Relaxed point defects in VCsN2 (Fd-3m)

Each is one defect in a periodic cell, named by the atoms that it adds and removes. Nearby atoms may have rearranged, and its site needn't be the most stable one. Unless it was free, the lattice is the bulk crystal's, which may come from another functional.

Si in place of one V atom (Cs12N24SiV11, atomic moments summing to 0.6 μB), relaxed in r2SCAN:
48
Lattice="-8.3171 -4.1585 4.1585 -4.1585 4.1585 8.3171 -4.1585 8.3171 -4.1585" pbc="T T T"
Cs -5.143 7.292 -1.072
N -6.22 2.057 0.021
N -4.156 4.149 0.002
N -10.43 6.215 0.04
N -8.346 8.306 0.039
Si -11.438 5.2 1.034
Cs -7.236 5.202 1.033
V -7.267 9.352 1.037
V -7.295 1.037 1.061
Cs -3.155 1.033 1.058
N -8.352 2.106 2.044
N -10.436 4.209 2.037
N -12.43 6.217 2.041
N -6.278 -0.009 2.129
N -6.223 8.306 2.061
N -8.273 10.424 2.096
Cs -9.337 -1.053 3.135
Cs -5.216 3.139 3.092
V -9.413 3.174 3.06
Cs -9.389 7.231 3.085
V -5.188 7.262 3.114
V -5.25 -1.074 3.168
N -10.43 2.106 4.121
N -2.062 2.054 4.117
N -8.337 4.175 4.136
N -12.436 8.307 4.128
N -8.295 -4.098 4.178
N -6.234 6.228 4.153
N -10.374 10.422 4.197
V -11.413 1.036 5.178
Cs -7.286 1.099 5.188
Cs -11.44 5.203 5.236
V -7.28 5.187 5.193
Cs -7.263 9.274 5.21
V -11.434 9.353 5.204
N -10.344 -0.01 6.194
N -8.319 6.227 6.24
N -10.412 8.307 6.249
N -12.452 2.057 6.254
N -6.219 4.169 6.252
V -9.304 -1.074 7.222
Cs -9.381 3.139 7.258
V -5.151 3.171 7.32
Cs -13.544 7.292 7.331
V -9.36 7.262 7.284
N -12.471 4.149 8.317
Cs -11.415 1.035 9.318
N -8.353 2.056 10.409

Si in place of one V atom (Cs26N52SiV25, charge -1), relaxed in r2SCAN:
104
Lattice="12.4756 4.1585 0 4.1585 0 12.4756 0 -12.4756 4.1585" pbc="T T T"
Cs 5.219 1.039 1.036
V 9.374 1.056 1.033
N 4.13 -2.043 2.048
N 2.045 0.043 2.042
N 0.007 -6.229 2.079
N 6.221 -4.133 2.102
N 10.4 0.005 2.076
N 8.316 2.085 2.073
Cs 3.115 -5.186 3.119
V 7.258 -5.191 3.123
V 3.064 -0.978 3.064
Cs 7.3 -1.032 3.116
V 11.44 -1.035 3.118
Cs 11.467 3.161 3.081
Cs 11.476 -5.225 3.154
N 6.216 -6.244 4.145
N 2.045 -2.038 4.134
N 4.133 0.039 4.127
N 0.034 -12.437 4.198
N 2.04 -10.426 4.194
N 4.124 -8.336 4.195
N 8.308 -4.16 4.168
N 10.4 -2.079 4.155
N 12.476 0.008 4.161
Si 1.039 -11.432 5.198
V 5.176 -7.283 5.202
Cs 9.33 -7.263 5.198
Cs 1.037 -7.241 5.207
Cs 5.175 -3.085 5.172
V 9.371 -3.132 5.199
V 5.187 1.038 5.18
Cs 9.38 1.069 5.182
V 13.514 1.069 5.188
N 6.236 -8.31 6.24
N 12.511 -6.271 6.203
N 4.16 -6.224 6.246
N 10.423 -4.184 6.202
N 2.096 -4.13 6.226
N 6.23 -0.022 6.211
N 12.473 2.086 6.247
N 8.333 -2.09 6.255
Cs 3.084 -9.388 7.244
V 11.491 -5.246 7.22
V 7.28 -9.351 7.275
V 3.117 -5.172 7.28
Cs 7.256 -5.174 7.276
Cs 3.116 -1.031 7.284
V 7.279 -1.041 7.268
Cs 11.439 -1.012 7.295
N 6.24 -10.392 8.315
N 8.321 -8.313 8.318
N 10.427 -6.26 8.291
N 12.507 -4.176 8.283
N 4.138 -4.135 8.338
N 6.24 -2.073 8.318
N 14.544 -2.063 8.309
N 8.31 0.017 8.307
N 10.384 2.102 8.337
Cs 5.177 -7.283 9.334
V 9.378 -7.269 9.344
Cs 9.365 -3.122 9.347
V 13.513 -3.126 9.337
Cs 13.508 -7.271 9.384
V 5.198 -3.098 9.378
V 9.336 1.048 9.372
Cs 13.541 1.069 9.387
N 4.16 -10.396 10.398
N 10.405 -8.3 10.407
N 8.332 -6.216 10.38
N 6.232 -4.158 10.404
N 14.556 -4.154 10.391
N 12.46 -2.087 10.38
N 4.192 -2.042 10.425
N 10.393 0.005 10.395
V 3.12 -9.351 11.433
Cs 7.28 -9.352 11.412
V 7.286 -5.2 11.435
Cs 15.594 -1.055 11.435
V 11.444 -1.034 11.427
V 11.436 -9.346 11.456
Cs 11.421 -5.194 11.456
Cs 7.257 -1.011 11.457
V 15.647 3.181 11.491
N 12.5 0.015 12.448
N 4.161 -8.312 12.473
N 12.488 -8.324 12.498
N 6.263 -6.254 12.483
N 14.556 -6.229 12.478
N 8.319 -4.152 12.476
N 10.403 -2.066 12.483
N 14.583 2.111 12.505
Cs 5.204 -11.431 13.494
V 5.206 -7.287 13.526
Cs 9.325 -7.3 13.539
V 13.528 -7.267 13.537
Cs 5.201 -3.134 13.51
V 9.343 -3.094 13.517
Cs 13.531 -3.135 13.533
N 8.288 -10.42 14.587
N 6.208 -8.338 14.581
N 14.581 -8.274 14.587
N 12.467 -6.224 14.552
Cs 11.434 -9.347 15.601
V 7.22 -9.404 15.651
